Relaxed surfaces of GaMo5 (P-3m1)

Miller indices refer to the conventional cell with roughly a = 4.4 Å, c = 5.4 Å. A slab's termination, or an adsorbate's site, needn't be the most stable one. Unless it was free, the lattice is the bulk crystal's, which may come from another functional.

A (0001) slab (2 Ga and 10 Mo atoms), relaxed in r2SCAN with the first 8 atoms held:
12
Lattice="4.4536 0 0 -2.2268 3.8569 0 0 0 24.3635" pbc="T T F"
Mo 0 2.571 6.245
Mo 2.227 1.286 6.938
Mo 0 0 7.612
Mo 0 2.571 8.697
Mo 2.227 1.286 9.472
Ga 0 0 10.445
Mo 0 2.571 11.418
Mo 2.227 1.286 12.19
Mo 0 0 13.072
Mo 0 2.571 14.116
Mo 2.227 1.286 14.754
Ga 0 0 15.704

A (0001) slab with H added as an adsorbate (6 Ga, 1 H and 30 Mo atoms), relaxed in r2SCAN with the first 24 atoms held:
37
Lattice="0 7.7138 0 -6.6803 3.8569 0 0 0 24.3635" pbc="T T F"
Mo -4.454 2.571 6.245
Mo 0 2.571 6.245
Mo -2.227 6.428 6.245
Mo -2.227 1.286 6.938
Mo -4.454 5.143 6.938
Mo 0 5.143 6.938
Mo 0 0 7.612
Mo -2.227 3.857 7.612
Mo -4.454 7.714 7.612
Mo -4.454 2.571 8.697
Mo 0 2.571 8.697
Mo -2.227 6.428 8.697
Mo -2.227 1.286 9.472
Mo -4.454 5.143 9.472
Mo 0 5.143 9.472
Ga 0 0 10.445
Ga -2.227 3.857 10.445
Ga -4.454 7.714 10.445
Mo -4.454 2.571 11.418
Mo 0 2.571 11.418
Mo -2.227 6.428 11.418
Mo -2.227 1.286 12.19
Mo -4.454 5.143 12.19
Mo 0 5.143 12.19
Mo -6.652 3.869 13.067
Mo -2.255 3.869 13.067
Mo -4.454 7.684 13.094
Mo -4.454 2.604 14.14
Mo -6.68 6.424 14.1
Mo -2.227 6.424 14.1
Mo -6.676 8.988 14.729
Mo -2.231 8.988 14.729
Mo -4.454 5.18 14.847
Ga -2.188 3.848 15.697
Ga -4.454 7.749 15.744
Ga -0.039 7.705 15.697
H -4.454 6.114 16.455

A (0001) slab with H added as an adsorbate (6 Ga, 1 H and 30 Mo atoms), relaxed in r2SCAN with the first 24 atoms held:
37
Lattice="0 7.7138 0 -6.6803 3.8569 0 0 0 24.3635" pbc="T T F"
Ga 0 0 6.105
Ga -2.227 3.857 6.105
Ga -4.454 7.714 6.105
Mo -2.227 1.286 7.084
Mo -4.454 5.143 7.084
Mo 0 5.143 7.084
Mo -4.454 2.571 7.736
Mo 0 2.571 7.736
Mo -2.227 6.428 7.736
Mo 0 0 8.729
Mo -2.227 3.857 8.729
Mo -4.454 7.714 8.729
Mo -2.227 1.286 9.673
Mo -4.454 5.143 9.673
Mo 0 5.143 9.673
Mo -4.454 2.571 10.445
Mo 0 2.571 10.445
Mo -2.227 6.428 10.445
Ga 0 0 11.418
Ga -2.227 3.857 11.418
Ga -4.454 7.714 11.418
Mo -2.227 1.286 12.392
Mo -4.454 5.143 12.392
Mo 0 5.143 12.392
Mo 0 2.56 13.166
Mo -2.22 6.431 13.169
Mo -4.464 10.289 13.167
Mo -2.231 3.852 14.243
Mo -4.458 7.711 14.245
Mo -0.009 7.709 14.307
Mo -0.012 5.105 14.922
Mo -4.404 5.169 14.931
Mo -2.264 9.007 14.923
Mo -0.012 2.555 15.622
Mo -2.233 6.424 15.641
Mo -4.474 10.281 15.622
H -5.786 4.345 16.022

A (0001) slab with N added as an adsorbate (6 Ga, 30 Mo and 1 N atoms), relaxed in r2SCAN with the first 24 atoms held:
37
Lattice="0 7.7138 0 -6.6803 3.8569 0 0 0 24.3635" pbc="T T F"
Mo -4.454 2.571 6.245
Mo 0 2.571 6.245
Mo -2.227 6.428 6.245
Mo -2.227 1.286 6.938
Mo -4.454 5.143 6.938
Mo 0 5.143 6.938
Mo 0 0 7.612
Mo -2.227 3.857 7.612
Mo -4.454 7.714 7.612
Mo -4.454 2.571 8.697
Mo 0 2.571 8.697
Mo -2.227 6.428 8.697
Mo -2.227 1.286 9.472
Mo -4.454 5.143 9.472
Mo 0 5.143 9.472
Ga 0 0 10.445
Ga -2.227 3.857 10.445
Ga -4.454 7.714 10.445
Mo -4.454 2.571 11.418
Mo 0 2.571 11.418
Mo -2.227 6.428 11.418
Mo -2.227 1.286 12.19
Mo -4.454 5.143 12.19
Mo 0 5.143 12.19
Mo -2.24 3.835 13.075
Mo -4.44 7.692 13.075
Mo 0 7.705 13.237
Mo 0 2.766 14.021
Mo -2.295 6.339 14.106
Mo -4.386 10.196 14.106
Mo -4.602 5.048 14.757
Mo 0 5.11 14.779
Mo -2.079 8.905 14.757
N 0 1.099 15.163
Ga -2.347 3.892 15.69
Ga -4.333 7.749 15.69
Ga 0 7.179 16.189

A (0001) slab with N added as an adsorbate (6 Ga, 30 Mo and 1 N atoms), relaxed in r2SCAN with the first 24 atoms held:
37
Lattice="0 7.7138 0 -6.6803 3.8569 0 0 0 24.3635" pbc="T T F"
Ga 0 0 6.105
Ga -2.227 3.857 6.105
Ga -4.454 7.714 6.105
Mo -2.227 1.286 7.084
Mo -4.454 5.143 7.084
Mo 0 5.143 7.084
Mo -4.454 2.571 7.736
Mo 0 2.571 7.736
Mo -2.227 6.428 7.736
Mo 0 0 8.729
Mo -2.227 3.857 8.729
Mo -4.454 7.714 8.729
Mo -2.227 1.286 9.673
Mo -4.454 5.143 9.673
Mo 0 5.143 9.673
Mo -4.454 2.571 10.445
Mo 0 2.571 10.445
Mo -2.227 6.428 10.445
Ga 0 0 11.418
Ga -2.227 3.857 11.418
Ga -4.454 7.714 11.418
Mo -2.227 1.286 12.392
Mo -4.454 5.143 12.392
Mo 0 5.143 12.392
Mo -4.482 2.588 13.146
Mo -6.673 6.394 13.182
Mo -2.193 6.439 13.182
Mo -2.202 3.89 14.223
Mo -4.47 7.676 14.223
Mo -6.66 3.845 14.344
Mo -2.409 1.391 14.889
Mo -4.347 5.162 14.934
Mo -6.644 8.898 14.934
Mo -0.006 2.341 15.697
Mo -4.524 2.612 15.65
Mo -2.03 6.549 15.697
N -0.993 0.573 16.119

A (0001) slab (6 Ga and 30 Mo atoms), relaxed in r2SCAN with the first 24 atoms held:
36
Lattice="0 7.7138 0 -6.6803 3.8569 0 0 0 24.3635" pbc="T T F"
Mo -4.454 2.571 6.245
Mo 0 2.571 6.245
Mo -2.227 6.428 6.245
Mo -2.227 1.286 6.938
Mo -4.454 5.143 6.938
Mo 0 5.143 6.938
Mo 0 0 7.612
Mo -2.227 3.857 7.612
Mo -4.454 7.714 7.612
Mo -4.454 2.571 8.697
Mo 0 2.571 8.697
Mo -2.227 6.428 8.697
Mo -2.227 1.286 9.472
Mo -4.454 5.143 9.472
Mo 0 5.143 9.472
Ga 0 0 10.445
Ga -2.227 3.857 10.445
Ga -4.454 7.714 10.445
Mo -4.454 2.571 11.418
Mo 0 2.571 11.418
Mo -2.227 6.428 11.418
Mo -2.227 1.286 12.19
Mo -4.454 5.143 12.19
Mo 0 5.143 12.19
Mo 0 0.001 13.062
Mo -2.227 3.854 13.061
Mo -4.453 7.711 13.061
Mo 0 2.567 14.136
Mo -2.226 6.425 14.136
Mo -4.455 10.281 14.136
Mo -4.453 5.138 14.744
Mo 0 5.137 14.744
Mo -2.227 8.995 14.744
Ga -2.23 3.852 15.701
Ga -4.451 7.709 15.701
Ga 0 7.703 15.706

A (0001) slab (6 Ga and 30 Mo atoms), relaxed in HSE06+D4 with the first 24 atoms held:
36
Lattice="0 7.7138 0 -6.6803 3.8569 0 0 0 24.3635" pbc="T T F"
Mo -4.454 2.571 6.245
Mo 0 2.571 6.245
Mo -2.227 6.428 6.245
Mo -2.227 1.286 6.938
Mo -4.454 5.143 6.938
Mo 0 5.143 6.938
Mo 0 0 7.612
Mo -2.227 3.857 7.612
Mo -4.454 7.714 7.612
Mo -4.454 2.571 8.697
Mo 0 2.571 8.697
Mo -2.227 6.428 8.697
Mo -2.227 1.286 9.472
Mo -4.454 5.143 9.472
Mo 0 5.143 9.472
Ga 0 0 10.445
Ga -2.227 3.857 10.445
Ga -4.454 7.714 10.445
Mo -4.454 2.571 11.418
Mo 0 2.571 11.418
Mo -2.227 6.428 11.418
Mo -2.227 1.286 12.19
Mo -4.454 5.143 12.19
Mo 0 5.143 12.19
Mo 0 0 13.034
Mo -2.227 3.857 13.034
Mo -4.454 7.714 13.034
Mo -4.454 2.571 14.061
Mo 0 2.571 14.061
Mo -2.227 6.428 14.061
Mo -2.227 1.286 14.661
Mo -4.454 5.143 14.661
Mo 0 5.143 14.661
Ga 0 0 15.653
Ga -2.227 3.857 15.653
Ga -4.454 7.714 15.653

A (0001) slab with H added as an adsorbate (6 Ga, 1 H and 30 Mo atoms), relaxed in HSE06+D4 with the first 24 atoms held:
37
Lattice="0 7.7138 0 -6.6803 3.8569 0 0 0 24.3635" pbc="T T F"
Mo -4.454 2.571 6.245
Mo 0 2.571 6.245
Mo -2.227 6.428 6.245
Mo -2.227 1.286 6.938
Mo -4.454 5.143 6.938
Mo 0 5.143 6.938
Mo 0 0 7.612
Mo -2.227 3.857 7.612
Mo -4.454 7.714 7.612
Mo -4.454 2.571 8.697
Mo 0 2.571 8.697
Mo -2.227 6.428 8.697
Mo -2.227 1.286 9.472
Mo -4.454 5.143 9.472
Mo 0 5.143 9.472
Ga 0 0 10.445
Ga -2.227 3.857 10.445
Ga -4.454 7.714 10.445
Mo -4.454 2.571 11.418
Mo 0 2.571 11.418
Mo -2.227 6.428 11.418
Mo -2.227 1.286 12.19
Mo -4.454 5.143 12.19
Mo 0 5.143 12.19
Mo -6.651 3.868 13.034
Mo -2.256 3.868 13.034
Mo -4.454 7.685 13.058
Mo -6.679 6.426 14.039
Mo -2.228 6.426 14.039
Mo -4.454 2.609 14.071
Mo 0 5.133 14.655
Mo -2.227 8.99 14.655
Mo -4.454 5.179 14.768
Ga -2.169 3.85 15.645
Ga -0.058 7.707 15.645
Ga -4.454 7.745 15.674
H -4.454 6.099 16.378

A (0001) slab with N added as an adsorbate (6 Ga, 30 Mo and 1 N atoms), relaxed in HSE06+D4 with the first 24 atoms held:
37
Lattice="0 7.7138 0 -6.6803 3.8569 0 0 0 24.3635" pbc="T T F"
Mo -4.454 2.571 6.245
Mo 0 2.571 6.245
Mo -2.227 6.428 6.245
Mo -2.227 1.286 6.938
Mo -4.454 5.143 6.938
Mo 0 5.143 6.938
Mo 0 0 7.612
Mo -2.227 3.857 7.612
Mo -4.454 7.714 7.612
Mo -4.454 2.571 8.697
Mo 0 2.571 8.697
Mo -2.227 6.428 8.697
Mo -2.227 1.286 9.472
Mo -4.454 5.143 9.472
Mo 0 5.143 9.472
Ga 0 0 10.445
Ga -2.227 3.857 10.445
Ga -4.454 7.714 10.445
Mo -4.454 2.571 11.418
Mo 0 2.571 11.418
Mo -2.227 6.428 11.418
Mo -2.227 1.286 12.19
Mo -4.454 5.143 12.19
Mo 0 5.143 12.19
Mo -2.224 3.842 13.042
Mo -4.456 7.698 13.042
Mo 0 -0.001 13.185
Mo 0 2.766 13.972
Mo -2.297 6.354 14.04
Mo -4.384 10.211 14.04
Mo -4.608 5.047 14.695
Mo 0 5.118 14.691
Mo -2.072 8.904 14.695
N 0 1.102 15.095
Ga -2.36 3.909 15.629
Ga -4.32 7.766 15.629
Ga 0 7.171 16.095
